Relaxed point defects in Zr3SnO8 (P-43m)

Each is one defect in a periodic cell, named by the atoms that it adds and removes. Nearby atoms may have rearranged, and its site needn't be the most stable one. Unless it was free, the lattice is the bulk crystal's, which may come from another functional.

One interstitial Cl atom (ClO128Sn16Zr48, charge -1), relaxed in r2SCAN:
193
Lattice="10.257 10.257 0 10.257 0 -10.257 0 10.257 -10.257" pbc="T T T"
O 14.257 14.283 -19.366
O 16.51 16.532 -19.373
O 19.361 19.361 -19.363
O 11.116 11.5 -19.259
Zr 12.817 10.262 -17.895
Zr 15.404 12.843 -17.928
Zr 20.495 17.928 -17.929
O 8.767 8.789 -16.854
O 16.877 16.875 -16.876
O 11.746 11.719 -16.825
O 13.916 13.94 -16.831
O 11.386 9.11 -16.49
O 9.122 11.416 -16.537
O 14.255 11.405 -16.486
O 11.381 14.23 -16.542
O 16.531 14.253 -16.517
O 14.273 16.543 -16.544
O 19.367 16.518 -16.518
O 16.51 19.372 -16.534
Zr 7.692 7.693 -15.387
Zr 12.807 7.701 -15.378
Sn 10.25 10.28 -15.38
Zr 12.837 12.816 -15.374
Sn 10.274 15.386 -15.385
Sn 15.372 15.386 -15.386
O 19.367 14.254 -14.253
O 16.532 16.518 -14.254
O 14.256 19.367 -14.284
O 11.37 6.288 -14.229
O 9.131 9.117 -14.24
O 14.246 9.113 -14.23
O 6.263 11.418 -14.233
O 11.395 11.403 -14.227
O 16.51 11.4 -14.237
O 9.153 14.237 -14.236
O 14.273 14.229 -14.227
O 11.381 16.542 -14.229
O 8.765 6.62 -13.896
O 6.617 8.791 -13.92
O 11.745 8.78 -13.894
O 8.791 11.733 -13.928
O 13.897 11.737 -13.89
O 11.758 13.917 -13.914
O 16.877 13.896 -13.895
O 13.916 16.833 -13.939
Zr 7.693 5.13 -12.822
Zr 12.806 5.14 -12.816
Zr 10.262 7.696 -12.82
Zr 15.371 7.693 -12.823
Zr 7.72 10.262 -12.827
Zr 12.821 10.258 -12.815
Zr 17.924 10.253 -12.826
Zr 10.271 12.824 -12.822
Zr 15.38 12.82 -12.818
Zr 20.495 12.844 -12.842
Zr 12.836 15.379 -12.813
Zr 15.405 17.929 -12.844
O 3.62 8.647 -11.871
O 6.743 11.768 -11.768
O 8.769 3.663 -11.724
O 6.618 6.597 -11.725
O 11.745 6.623 -11.736
O 8.79 8.796 -11.719
O 13.887 8.778 -11.739
O 11.755 11.739 -11.737
O 16.853 11.719 -11.718
O 8.791 13.929 -11.731
O 13.897 13.894 -11.734
O 11.749 16.834 -11.718
O 4.27 11.516 -11.496
O 11.118 19.28 -11.52
O 11.388 4.026 -11.405
O 9.132 6.276 -11.399
O 14.247 6.289 -11.402
O 6.284 9.105 -11.413
O 11.4 9.118 -11.399
O 16.466 9.1 -11.415
O 9.177 11.415 -11.414
O 14.243 11.399 -11.397
O 19.36 11.411 -11.408
O 6.265 14.234 -11.416
O 11.395 14.231 -11.401
O 16.511 14.239 -11.399
O 9.123 16.537 -11.417
O 14.258 16.49 -11.403
Zr 12.825 2.619 -10.259
Zr 7.719 7.688 -10.253
Zr 12.821 7.701 -10.258
Zr 17.923 7.688 -10.262
Cl 2.566 10.259 -10.256
Sn 5.195 10.256 -10.259
Sn 10.269 10.257 -10.257
Sn 15.374 10.257 -10.258
Sn 20.451 10.257 -10.258
Zr 7.719 12.827 -10.262
Zr 12.821 12.815 -10.257
Zr 17.923 12.827 -10.253
Sn 10.25 15.382 -10.277
Zr 12.829 17.896 -10.252
Sn 5.136 5.122 -10.234
Sn 10.25 5.133 -10.236
O 9.122 3.978 -9.098
O 6.264 6.281 -9.098
O 11.395 6.286 -9.113
O 9.176 9.1 -9.1
O 14.243 9.117 -9.118
O 6.281 11.409 -9.102
O 11.399 11.398 -9.116
O 16.465 11.415 -9.099
O 9.132 14.239 -9.115
O 14.247 14.226 -9.111
O 11.388 16.49 -9.109
O 4.271 8.991 -9.026
O 6.593 3.673 -8.783
O 11.748 3.684 -8.796
O 3.639 6.566 -8.794
O 8.791 6.586 -8.783
O 13.897 6.622 -8.779
O 11.754 8.777 -8.778
O 16.854 8.795 -8.796
O 8.788 11.719 -8.795
O 13.886 11.737 -8.776
O 6.618 13.917 -8.789
O 11.744 13.892 -8.778
O 8.768 16.853 -8.79
O 8.642 1.513 -8.745
O 6.743 8.747 -8.746
O 1.508 8.646 -8.647
O 3.619 11.869 -8.642
Zr 10.226 2.583 -7.675
Zr 7.693 5.129 -7.686
Zr 12.836 5.137 -7.7
Zr 5.16 7.674 -7.675
Zr 10.271 7.692 -7.693
Zr 15.38 7.695 -7.696
Zr 7.719 10.253 -7.688
Zr 12.82 10.257 -7.7
Zr 17.923 10.262 -7.688
Zr 10.261 12.819 -7.694
Zr 15.37 12.822 -7.691
Zr 7.692 15.385 -7.693
Zr 12.805 15.374 -7.698
O 6.593 1.473 -6.584
O 3.627 3.658 -6.598
O 8.733 3.676 -6.581
O 1.469 6.575 -6.575
O 6.653 6.581 -6.582
O 11.757 6.598 -6.6
O 3.638 8.798 -6.577
O 8.791 8.782 -6.586
O 13.897 8.779 -6.624
O 6.616 11.723 -6.594
O 11.745 11.735 -6.621
O 8.764 13.895 -6.618
O 6.232 3.979 -6.278
O 4.005 6.286 -6.283
O 9.153 6.278 -6.278
O 6.263 9.097 -6.281
O 11.395 9.112 -6.288
O 9.131 11.398 -6.274
O 14.246 11.402 -6.285
O 11.369 14.227 -6.286
Sn 5.137 0.023 -5.135
Zr 7.693 2.572 -5.128
Sn 0.013 5.129 -5.128
Sn 5.112 5.129 -5.129
Zr 7.693 7.686 -5.129
Zr 12.837 7.699 -5.14
Sn 5.137 10.236 -5.123
Sn 10.251 10.235 -5.134
Zr 7.693 12.822 -5.128
Zr 12.806 12.814 -5.136
O 4.005 3.973 -3.973
O 6.233 6.279 -3.98
O 9.121 9.099 -3.977
O 11.385 11.405 -4.024
O 3.638 1.461 -3.683
O 1.469 3.684 -3.682
O 6.653 3.676 -3.675
O 3.627 6.601 -3.658
O 8.734 6.583 -3.676
O 6.593 8.785 -3.673
O 11.747 8.796 -3.691
O 8.767 11.726 -3.66
Zr 5.159 2.583 -2.582
Zr 7.693 5.129 -2.572
Zr 10.227 7.676 -2.582
Zr 12.817 10.254 -2.618
O 1.51 1.614 -1.611
O 3.64 3.691 -1.461
O 6.594 6.585 -1.474
O 8.643 8.745 -1.511
Sn 5.136 5.135 -0.024

One interstitial Cl atom (ClO128Sn16Zr48, atomic moments summing to 0.9 μB), relaxed in r2SCAN:
193
Lattice="10.257 10.257 0 10.257 0 -10.257 0 10.257 -10.257" pbc="T T T"
Zr 17.908 17.922 -20.477
O 14.249 14.306 -19.421
O 16.518 16.531 -19.361
O 10.463 11.446 -19.294
O 19.316 19.319 -19.332
Zr 12.832 15.355 -17.978
Zr 15.364 17.933 -17.937
Zr 17.902 20.476 -17.911
O 11.78 11.719 -16.952
O 13.938 13.905 -16.868
O 16.872 16.87 -16.858
O 8.814 8.804 -16.81
O 11.449 9.108 -16.478
O 9.128 11.436 -16.515
O 14.249 11.352 -16.467
O 11.391 14.224 -16.549
O 16.562 14.261 -16.509
O 14.258 16.52 -16.531
O 19.361 16.508 -16.503
O 16.529 19.364 -16.503
Zr 7.687 7.689 -15.36
Zr 12.808 7.67 -15.359
Sn 10.24 10.244 -15.402
Zr 12.834 12.794 -15.416
Sn 10.267 15.376 -15.396
Sn 15.396 15.389 -15.384
O 11.396 11.407 -14.294
O 14.261 14.241 -14.251
O 19.362 14.268 -14.264
O 11.372 6.291 -14.225
O 9.132 9.124 -14.214
O 14.255 9.119 -14.205
O 6.26 11.409 -14.245
O 16.519 11.411 -14.241
O 9.144 14.246 -14.231
O 11.368 16.54 -14.234
O 16.517 16.538 -14.233
O 14.273 19.375 -14.224
O 8.763 6.632 -13.883
O 6.622 8.782 -13.884
O 11.749 8.774 -13.888
O 8.771 11.741 -13.914
O 13.891 11.753 -13.898
O 11.755 13.917 -13.943
O 16.875 13.913 -13.9
O 13.897 16.867 -13.905
Zr 10.268 17.903 -12.869
Zr 7.688 5.156 -12.826
Zr 12.809 5.158 -12.845
Zr 5.119 7.715 -12.801
Zr 10.257 7.712 -12.804
Zr 15.376 7.707 -12.808
Zr 7.701 10.268 -12.814
Zr 12.818 10.261 -12.825
Zr 17.909 10.294 -12.849
Zr 10.266 12.824 -12.846
Zr 15.366 12.835 -12.839
Zr 7.702 15.383 -12.828
Zr 12.834 15.367 -12.831
O 11.745 11.739 -11.775
O 6.689 11.779 -11.783
O 8.816 3.706 -11.71
O 6.621 6.63 -11.732
O 11.748 6.628 -11.741
O 3.631 8.812 -11.703
O 8.788 8.818 -11.698
O 13.899 8.803 -11.713
O 16.842 11.75 -11.741
O 8.804 13.939 -11.732
O 13.917 13.927 -11.735
O 11.764 16.814 -11.725
O 4.142 11.506 -11.461
O 11.247 19.23 -11.536
O 11.451 4.039 -11.406
O 9.131 6.302 -11.391
O 14.254 6.312 -11.396
O 6.263 9.139 -11.376
O 11.397 9.119 -11.396
O 16.493 9.114 -11.4
O 9.15 11.427 -11.412
O 14.24 11.415 -11.413
O 19.323 11.443 -11.445
O 6.291 14.24 -11.419
O 11.402 14.22 -11.424
O 16.53 14.267 -11.406
O 14.272 16.548 -11.398
O 9.134 16.559 -11.409
Sn 10.238 5.112 -10.273
Zr 12.817 7.69 -10.255
Sn 10.236 10.245 -10.269
Sn 15.339 10.249 -10.264
Zr 7.716 12.812 -10.267
Zr 12.813 12.802 -10.272
Zr 17.903 12.861 -10.295
Sn 10.245 15.357 -10.297
Sn 5.12 5.124 -10.245
Zr 7.7 7.701 -10.247
Sn 5.108 10.276 -10.239
Zr 12.818 17.892 -10.241
Cl 2.181 10.566 -9.953
O 9.131 3.997 -9.079
O 11.396 6.218 -9.109
O 6.259 6.27 -9.105
O 9.149 9.101 -9.089
O 14.237 9.101 -9.1
O 6.344 11.369 -9.146
O 11.404 11.367 -9.147
O 16.446 11.401 -9.115
O 9.121 14.232 -9.124
O 14.238 14.219 -9.13
O 11.383 16.454 -9.113
O 4.14 9.054 -9.01
O 11.78 3.555 -8.797
O 6.588 3.676 -8.805
O 3.651 6.566 -8.794
O 8.771 6.599 -8.774
O 13.89 6.617 -8.761
O 11.743 8.739 -8.775
O 16.838 8.774 -8.764
O 8.806 11.715 -8.799
O 13.876 11.722 -8.793
O 6.614 13.913 -8.792
O 11.741 13.866 -8.796
O 8.769 16.838 -8.772
O 8.491 1.585 -8.671
O 6.687 8.732 -8.736
O 3.781 11.82 -8.695
O 1.532 8.574 -8.635
Zr 7.685 5.128 -7.701
Zr 5.165 7.657 -7.694
Zr 10.265 7.668 -7.691
Zr 7.715 10.247 -7.703
Zr 12.812 10.243 -7.714
Zr 5.19 12.829 -7.684
Zr 10.267 12.802 -7.713
Zr 15.373 12.802 -7.714
Zr 7.703 15.374 -7.679
Zr 12.81 15.352 -7.706
Zr 10.248 17.901 -7.669
Zr 10.203 2.626 -7.631
Zr 2.661 10.174 -7.555
O 6.586 1.451 -6.582
O 3.614 3.613 -6.646
O 8.74 3.701 -6.557
O 1.461 6.554 -6.561
O 6.627 6.572 -6.576
O 11.754 6.572 -6.599
O 8.803 8.782 -6.578
O 13.916 8.78 -6.588
O 6.614 11.721 -6.602
O 11.74 11.718 -6.648
O 8.78 13.886 -6.628
O 3.704 8.728 -6.533
O 6.229 3.955 -6.301
O 3.989 6.232 -6.286
O 9.143 6.284 -6.269
O 6.289 9.094 -6.274
O 11.401 9.091 -6.294
O 9.12 11.391 -6.281
O 14.238 11.386 -6.296
O 11.38 14.214 -6.301
Sn 10.247 10.219 -5.157
Zr 12.811 12.81 -5.163
Sn 5.12 0.014 -5.135
Zr 7.686 2.556 -5.13
Sn 0.036 5.12 -5.138
Sn 5.15 5.123 -5.136
Zr 7.701 7.687 -5.133
Zr 12.833 7.684 -5.148
Sn 5.166 10.213 -5.103
Zr 7.704 12.835 -5.14
O 11.384 11.404 -4.061
O 3.99 3.973 -4.027
O 6.232 6.292 -3.967
O 9.135 9.104 -3.958
O 3.652 1.464 -3.693
O 1.462 3.699 -3.705
O 6.629 3.683 -3.685
O 8.736 6.598 -3.659
O 6.604 8.799 -3.665
O 11.764 8.792 -3.698
O 8.771 11.742 -3.674
O 3.636 6.615 -3.644
Zr 5.167 2.565 -2.601
Zr 12.82 10.276 -2.624
Zr 10.249 12.847 -2.613
O 1.535 1.626 -1.686
O 3.707 3.728 -1.531
O 6.603 6.592 -1.46
O 8.716 8.813 -1.446
Sn 10.027 10.068 -0.186
Zr 2.665 2.705 -0.086
Sn 5.166 5.156 -0.046

One interstitial Co atom (CoO64Sn8Zr24, charge +3), loosely relaxed in r2SCAN:
97
Lattice="10.257 0 0 0 10.257 0 0 0 10.257" pbc="T T T"
Sn 5.055 4.969 0.048
Sn 0.155 0.07 0.05
Sn 0.043 5.079 0.131
O 1.075 1.794 0.867
O 3.335 4.046 0.868
O 8.876 4.013 1.081
O 6.203 6.231 1.119
O 1.111 6.505 1.076
O 9.151 9.177 1.12
O 6.22 1.089 1.172
O 4.037 9.161 1.169
O 6.301 3.679 1.381
O 1.445 9.078 1.378
O 3.616 1.507 1.479
O 8.703 1.484 1.498
O 8.747 6.632 1.506
O 3.641 6.68 1.492
O 6.654 8.729 1.46
O 1.023 4.104 1.867
Co 2.37 2.751 2.018
Zr 7.599 5.164 2.517
Zr 5.195 7.679 2.525
Zr 10.215 7.777 2.516
Zr 7.703 10.189 2.527
Zr 9.988 2.621 2.61
Zr 2.512 5.397 2.596
Zr 5.265 2.407 2.659
Zr 2.718 10.111 2.657
O 1.592 1.625 3.288
O 3.487 3.532 3.294
O 6.708 1.417 3.671
O 8.652 3.738 3.669
O 6.539 6.551 3.694
O 1.383 6.714 3.668
O 3.707 8.668 3.668
O 8.83 8.841 3.693
O 4.046 1.076 4.009
O 9.207 1.215 4.016
O 6.149 3.896 3.953
O 3.908 6.171 4.012
O 9.068 6.311 3.953
O 6.294 9.086 3.964
O 1.228 9.222 3.95
O 1.138 3.934 4.275
Sn 5.192 5.162 5.137
Sn 10.176 5.198 5.15
Zr 7.706 7.674 5.149
Sn 10.217 10.182 5.132
Zr 7.729 2.536 5.18
Zr 2.531 2.585 5.164
Zr 2.586 7.647 5.177
Sn 5.186 10.193 5.186
O 1.229 1.13 6.042
O 3.983 3.894 6.041
O 6.339 1.148 6.236
O 3.973 9.039 6.232
O 9.151 3.918 6.269
O 1.206 6.22 6.262
O 6.334 6.278 6.279
O 9.101 9.046 6.28
O 3.717 1.403 6.601
O 8.835 1.388 6.612
O 6.625 3.682 6.568
O 3.737 6.542 6.608
O 8.85 6.53 6.582
O 1.44 8.747 6.566
O 6.582 8.797 6.59
O 1.564 3.555 6.78
Zr 5.217 2.52 7.577
Zr 2.598 10.161 7.575
Zr 10.226 2.554 7.662
Zr 2.568 5.15 7.66
Zr 7.739 5.097 7.732
Zr 0.023 7.641 7.731
Zr 5.188 7.629 7.724
Zr 7.75 10.191 7.725
O 1.435 1.332 8.59
O 3.79 3.686 8.589
O 1.545 6.602 8.748
O 6.588 1.403 8.769
O 8.779 3.578 8.754
O 6.678 6.58 8.757
O 8.799 8.701 8.757
O 3.718 8.79 8.764
O 4.007 1.113 9.062
O 6.293 3.961 9.095
O 1.16 9.089 9.094
O 6.325 9.053 9.118
O 9.118 1.092 9.181
O 1.17 3.955 9.179
O 9.189 6.191 9.153
O 4.03 6.259 9.178
Zr 2.639 2.482 9.773
Zr 7.669 2.536 10.199
Zr 7.731 7.649 10.215
Zr 2.585 7.713 10.192
Sn 5.168 10.216 10.185

One interstitial Co atom (CoO64Sn8Zr24, charge +1, atomic moments summing to 2 μB), loosely relaxed in r2SCAN:
97
Lattice="10.257 0 0 0 10.257 0 0 0 10.257" pbc="T T T"
Sn 0.041 5.088 0.039
Zr 7.722 7.671 -0.001
Sn 0.034 0.026 0.054
O 4.083 3.985 1.131
O 1.105 6.391 1.102
O 9.125 9.098 1.139
O 6.169 1.136 1.161
O 1.047 1.294 1.209
O 9.135 3.948 1.183
O 6.26 6.254 1.17
O 3.996 9.133 1.169
O 1.529 3.878 1.26
O 3.656 6.646 1.435
O 8.662 1.419 1.466
O 3.562 1.493 1.493
O 6.665 3.624 1.499
O 8.761 6.586 1.5
O 6.608 8.757 1.46
O 1.459 8.856 1.461
Co 2.248 2.595 2.526
Zr 2.601 5.242 2.512
Zr 10.001 2.507 2.616
Zr 5.182 2.562 2.557
Zr 7.661 5.143 2.571
Zr 5.152 7.683 2.566
Zr 10.239 7.691 2.564
Zr 2.597 10.162 2.605
Zr 7.639 10.204 2.569
O 3.565 3.632 3.623
O 1.482 6.578 3.639
O 6.617 1.456 3.668
O 8.674 3.674 3.716
O 6.611 6.592 3.683
O 3.648 8.741 3.67
O 8.76 8.781 3.655
O 1.436 1.335 3.777
O 1.056 3.896 3.858
O 4.014 1.124 4.004
O 9.09 1.138 3.998
O 6.174 3.961 3.984
O 4.004 6.255 3.956
O 9.139 6.271 4.004
O 1.119 9.038 4.008
O 6.247 9.092 3.973
Sn 0.023 5.067 5.093
Zr 2.549 7.671 5.143
Zr 7.716 7.681 5.146
Sn 5.142 10.232 5.149
Sn 0.02 10.253 5.119
Zr 2.59 2.52 5.213
Zr 7.639 2.552 5.177
Sn 5.127 5.155 5.156
O 3.989 3.956 6.242
O 1.137 6.248 6.235
O 1.115 1.115 6.334
O 6.245 1.153 6.287
O 9.124 3.987 6.291
O 6.279 6.278 6.294
O 3.984 9.099 6.28
O 9.132 9.118 6.268
O 1.46 3.655 6.542
O 3.645 1.454 6.641
O 8.754 1.476 6.613
O 6.602 3.67 6.619
O 3.672 6.584 6.578
O 8.772 6.612 6.636
O 1.49 8.756 6.622
O 6.609 8.792 6.592
Zr 5.147 2.558 7.699
Zr 10.239 2.556 7.696
Zr 2.543 5.146 7.657
Zr 7.723 5.123 7.712
Zr 5.142 7.689 7.691
Zr 10.252 7.681 7.696
Zr 2.547 10.238 7.704
Zr 7.717 10.235 7.704
O 3.658 3.696 8.735
O 1.507 6.635 8.742
O 6.607 1.441 8.788
O 1.48 1.477 8.799
O 8.763 3.627 8.801
O 6.606 6.573 8.807
O 8.779 8.746 8.772
O 3.682 8.818 8.801
O 1.106 4.015 9.004
O 9.134 1.118 9.124
O 4.002 1.179 9.127
O 6.263 3.954 9.124
O 9.145 6.235 9.147
O 3.985 6.298 9.094
O 1.141 9.137 9.128
O 6.287 9.087 9.108
Zr 2.593 2.613 10.141
Zr 7.663 2.546 10.237
Sn 5.145 5.161 10.216
Zr 2.546 7.723 10.229
Sn 5.121 10.224 10.218

One interstitial Co atom (CoO64Sn8Zr24, charge -1, atomic moments summing to 1.9 μB), loosely relaxed in r2SCAN:
97
Lattice="10.257 0 0 0 10.257 0 0 0 10.257" pbc="T T T"
Co 1.773 -0.001 -0.001
Zr 2.579 2.571 0.023
Zr 7.665 7.643 0.049
O 6.35 1.096 1.099
O 9.127 3.943 1.101
O 4.006 3.963 1.143
O 6.276 6.235 1.135
O 1.119 6.331 1.152
O 4.042 9.069 1.183
O 1.293 1.316 1.309
O 8.977 8.969 1.284
O 3.794 1.442 1.437
O 8.825 1.406 1.408
O 1.461 3.777 1.445
O 6.621 3.63 1.481
O 8.779 6.528 1.499
O 3.673 6.561 1.475
O 6.57 8.723 1.532
O 1.515 8.787 1.469
Zr 0.043 2.551 2.543
Zr 2.581 0.03 2.565
Zr 5.156 2.553 2.55
Zr 2.573 5.135 2.564
Zr 7.707 5.103 2.567
Zr 0.003 7.686 2.568
Zr 5.112 7.676 2.578
Zr 7.665 10.205 2.61
O 6.612 1.473 3.637
O 3.645 3.635 3.628
O 8.782 3.623 3.621
O 1.487 6.58 3.674
O 6.618 6.588 3.667
O 3.673 8.78 3.693
O 8.779 8.756 3.727
O 1.456 1.446 3.772
O 9.122 1.107 3.944
O 1.12 9.1 3.927
O 3.998 1.15 3.96
O 1.14 3.967 3.967
O 6.273 3.976 3.98
O 4 6.256 4
O 9.131 6.252 4.003
O 6.277 9.12 4.019
Sn 0.033 0 5.123
Sn 5.098 0.003 5.122
Zr 2.573 2.569 5.131
Zr 7.707 2.569 5.102
Sn 0.044 5.13 5.124
Sn 5.166 5.13 5.125
Zr 2.573 7.691 5.12
Zr 7.709 7.687 5.151
O 6.275 1.131 6.24
O 4.001 4.003 6.249
O 9.134 4.005 6.248
O 1.118 1.155 6.324
O 1.14 6.288 6.285
O 6.272 6.276 6.278
O 4.006 9.109 6.29
O 9.129 9.152 6.311
O 8.777 1.503 6.529
O 1.464 8.808 6.482
O 3.671 1.48 6.558
O 1.488 3.675 6.58
O 6.624 3.662 6.594
O 3.646 6.625 6.62
O 8.782 6.633 6.632
O 6.622 8.775 6.624
Zr 7.668 0.051 7.642
Zr 0.002 2.569 7.685
Zr 5.113 2.581 7.672
Zr 2.573 5.124 7.684
Zr 7.708 5.152 7.685
Zr 0.042 7.71 7.705
Zr 5.157 7.704 7.701
Zr 2.579 10.229 7.684
O 6.565 1.524 8.728
O 1.515 1.472 8.781
O 3.672 3.698 8.773
O 8.778 3.727 8.751
O 1.456 6.482 8.807
O 6.612 6.615 8.781
O 3.792 8.818 8.81
O 8.825 8.848 8.848
O 1.292 8.944 8.942
O 8.976 1.286 8.969
O 4.038 1.19 9.067
O 1.119 3.928 9.1
O 6.276 4.012 9.125
O 3.998 6.297 9.105
O 9.123 6.312 9.149
O 6.348 9.152 9.158
Zr 7.668 2.612 10.204
Sn 5.098 5.132 10.249
Zr 2.58 7.689 10.224
Sn 5.106 0.001 10.252
Sn 9.763 0 10.256
Sn 0.034 5.13 10.254

One interstitial Co atom (CoO64Sn8Zr24, charge -3, atomic moments summing to 2 μB), loosely relaxed in r2SCAN:
97
Lattice="10.257 0 0 0 10.257 0 0 0 10.257" pbc="T T T"
Zr 7.685 2.567 0.004
Sn 5.134 5.132 0.024
Sn 10.224 5.144 0
Zr 2.569 7.681 0.005
Sn 5.144 10.218 0.002
O 1.164 1.164 0.915
O 3.936 3.935 1.017
O 6.344 6.34 1.024
O 6.26 1.205 1.078
O 9.082 3.933 1.087
O 1.21 6.256 1.081
O 3.929 9.08 1.089
O 9.048 9.055 1.056
O 8.855 6.531 1.421
O 6.526 8.851 1.419
O 3.655 1.435 1.516
O 8.746 1.419 1.503
O 1.437 3.652 1.516
O 6.574 3.716 1.513
O 3.719 6.572 1.516
O 1.414 8.747 1.501
Zr 10.126 2.546 2.549
Zr 5.2 2.562 2.555
Zr 2.565 5.195 2.559
Zr 7.708 5.159 2.575
Zr 5.161 7.704 2.575
Zr 10.227 7.666 2.587
Zr 2.548 10.123 2.553
Zr 7.669 10.225 2.585
Co 2.501 2.498 2.853
O 1.079 1.081 3.408
O 6.481 1.344 3.599
O 8.848 3.774 3.604
O 3.896 3.889 3.557
O 6.338 6.337 3.582
O 1.346 6.482 3.601
O 3.777 8.843 3.606
O 9.026 9.022 3.599
O 8.881 6.485 3.912
O 6.491 8.88 3.911
O 3.665 1.335 4.002
O 1.345 3.669 4.002
O 8.951 1.263 4.105
O 6.368 3.842 4.104
O 3.841 6.361 4.108
O 1.268 8.953 4.104
Sn 0.009 0.007 5.083
Sn 5.115 0.009 5.126
Sn 0.012 5.111 5.128
Sn 5.151 5.147 5.1
Zr 7.71 7.708 5.103
Zr 7.688 2.571 5.183
Zr 2.573 7.686 5.185
Zr 2.615 2.613 5.342
O 1.26 1.254 6.11
O 6.392 6.387 6.139
O 9.011 9.01 6.139
O 3.932 3.936 6.203
O 6.491 1.351 6.332
O 8.924 3.772 6.327
O 1.356 6.485 6.333
O 3.772 8.927 6.328
O 9.031 1.245 6.65
O 8.899 6.507 6.636
O 6.508 8.897 6.634
O 1.247 9.025 6.65
O 3.791 1.39 6.723
O 1.389 3.787 6.722
O 6.412 3.879 6.66
O 3.882 6.415 6.663
Zr 7.696 0.026 7.647
Zr 0.028 7.692 7.647
Zr 5.181 2.582 7.718
Zr 10.228 2.578 7.692
Zr 7.71 5.134 7.661
Zr 2.585 5.178 7.717
Zr 5.138 7.708 7.661
Zr 2.583 10.225 7.691
O 1.487 1.485 8.632
O 3.674 3.67 8.705
O 6.592 6.593 8.704
O 8.878 8.872 8.737
O 6.596 1.448 8.799
O 8.819 3.734 8.807
O 1.444 6.592 8.802
O 3.741 8.816 8.809
O 9.095 6.339 9.143
O 6.348 9.1 9.142
O 3.97 1.167 9.212
O 9.099 1.238 9.194
O 1.172 3.968 9.212
O 6.306 3.958 9.201
O 3.955 6.3 9.204
O 1.246 9.097 9.193
Zr 2.547 2.544 10.18
Zr 7.699 7.697 10.2
Sn 10.214 10.208 10.204

One interstitial Co atom (CoO64Sn8Zr24, charge -2, atomic moments summing to 1.1 μB), loosely relaxed in r2SCAN:
97
Lattice="10.257 0 0 0 10.257 0 0 0 10.257" pbc="T T T"
Sn 5.141 5.137 0.001
O 1.155 1.161 0.948
O 3.958 3.958 1.045
O 6.251 1.196 1.09
O 9.099 3.928 1.092
O 1.202 6.252 1.085
O 6.326 6.323 1.052
O 3.931 9.099 1.099
O 9.058 9.057 1.066
O 8.836 6.537 1.436
O 6.539 8.832 1.429
O 8.743 1.413 1.485
O 3.631 1.467 1.549
O 6.594 3.702 1.496
O 3.706 6.595 1.498
O 1.415 8.744 1.486
O 1.468 3.633 1.556
Zr 10.132 2.528 2.543
Zr 2.534 10.131 2.55
Zr 5.2 2.581 2.555
Zr 7.712 5.144 2.582
Zr 2.587 5.2 2.553
Zr 5.151 7.712 2.585
Zr 10.237 7.654 2.589
Zr 7.653 10.232 2.59
Co 2.501 2.503 2.892
O 1.11 1.113 3.457
O 6.47 1.373 3.628
O 8.856 3.74 3.623
O 3.865 3.866 3.6
O 6.454 6.446 3.6
O 1.372 6.465 3.627
O 3.74 8.85 3.627
O 8.912 8.905 3.589
O 3.683 1.319 4.035
O 1.311 3.694 4.045
O 8.974 6.392 3.965
O 6.407 8.96 3.953
O 8.94 1.201 4.069
O 6.374 3.898 4.064
O 3.903 6.372 4.066
O 1.206 8.941 4.07
Sn 0.015 0.014 5.087
Sn 5.108 0.021 5.12
Sn 0.024 5.104 5.116
Sn 5.149 5.146 5.11
Zr 7.705 7.707 5.083
Zr 7.689 2.567 5.17
Zr 2.572 7.69 5.172
Zr 2.62 2.613 5.372
O 9.037 9.038 6.15
O 1.247 1.235 6.161
O 3.949 3.944 6.242
O 6.367 6.368 6.168
O 6.444 1.292 6.297
O 8.979 3.849 6.281
O 1.283 6.425 6.283
O 3.837 8.965 6.295
O 8.975 1.32 6.621
O 6.466 3.818 6.634
O 3.815 6.459 6.636
O 8.879 6.527 6.61
O 6.529 8.877 6.609
O 1.317 8.962 6.623
O 3.794 1.385 6.72
O 1.387 3.789 6.718
Zr 7.699 0.015 7.634
Zr 7.711 5.141 7.649
Zr 0.014 7.697 7.636
Zr 5.141 7.709 7.647
Zr 5.18 2.579 7.72
Zr 10.236 2.575 7.695
Zr 2.582 5.174 7.722
Zr 2.579 10.231 7.694
O 1.497 1.498 8.655
O 3.676 3.675 8.728
O 6.596 6.594 8.713
O 8.854 8.848 8.731
O 6.609 1.449 8.784
O 8.811 3.717 8.786
O 1.455 6.612 8.775
O 3.727 8.813 8.796
O 9.099 6.33 9.128
O 6.337 9.098 9.126
O 3.978 1.173 9.225
O 9.109 1.217 9.164
O 1.174 3.979 9.228
O 6.306 3.96 9.175
O 3.962 6.303 9.177
O 1.225 9.111 9.165
Zr 2.553 2.55 10.193
Zr 7.689 2.562 10.248
Zr 2.568 7.689 10.249
Zr 7.695 7.695 10.21
Sn 10.215 10.21 10.213
Sn 10.214 5.152 10.255
Sn 5.152 10.212 10.252
